CdHgIn8Sb8Se2 (Cm)

CdHgIn8Sb8Se2 was derived from CdIn4Sb4Se (R3m; itself a constructed crystal) by replacing 50% of the Cd by Hg in an ordered pattern.

Method
The geometry is from PBEsol (VASP, 450 eV cutoff) under symmetry constraints. Single-point runs followed with the hybrid HSE06 (VASP). Values from the machine-learned potential PET-OMat-S follow a separate relaxation.

Computing times, on virtual CPUs of a shared Intel Xeon server
Method | k-points | One run
PBEsol (VASP) | 4×3×4 | 3.2 min on 8 CPUs
r2SCAN (VASP) | 4×3×4 | 3.3 min on 16 CPUs
HSE12 (VASP) | 2×2×2 | 9.9 min on 16 CPUs
HSE06 (VASP) | 2×2×2 | 9.3 min on 16 CPUs
PET-OMat-S | n/a | under 1 s on 1 CPU
One run is the wall time to compute the 20-atom cell from scratch, at fixed geometry with those k-points, plus any analysis of its bands, orbitals and charges, which differs between methods.

Spin-orbit coupling is left out of the properties listed below, though the crystal holds Hg and Sb.

Properties
Band gap (eV): PBEsol gives 0.00, HSE06 gives 0.24
Formation energy (eV/atom): PBEsol gives −0.120, PET-OMat-S gives −0.170
Volume per atom (Å³): PBEsol gives 33.58, PET-OMat-S gives 35.48
Bulk modulus (GPa): PET-OMat-S gives 39

It has no band gap in PBEsol.

Stability
At 0 K, PET-OMat-S finds no imaginary vibration in a supercell of 80 atoms.

Structure
The crystal is monoclinic (Cm). Its primitive cell in extended XYZ format, in Å:
20
Lattice="-4.6097 0 0 0 -7.8842 -0.0299 2.3048 1.384 18.4844" pbc="T T T"
Se -2.305 -1.252 17.632
Se 0 -5.183 17.605
Hg 0 -7.851 0.081
Cd 0 -2.566 18.375
In -2.305 -6.542 7.447
In 0 -2.599 7.479
In -2.305 -1.257 15.009
In 0 -5.198 14.988
In 0 -5.192 3.684
In -2.305 -1.342 3.697
In 0 0.047 11.258
In -2.305 -3.9 11.24
Sb -2.305 -6.537 10.274
Sb 0 -2.592 10.3
Sb 0 -5.233 6.509
Sb -2.305 -1.301 6.526
Sb 0 0.047 14.082
Sb -2.305 -3.894 14.062
Sb 0 0.017 2.839
Sb -2.305 -3.946 2.678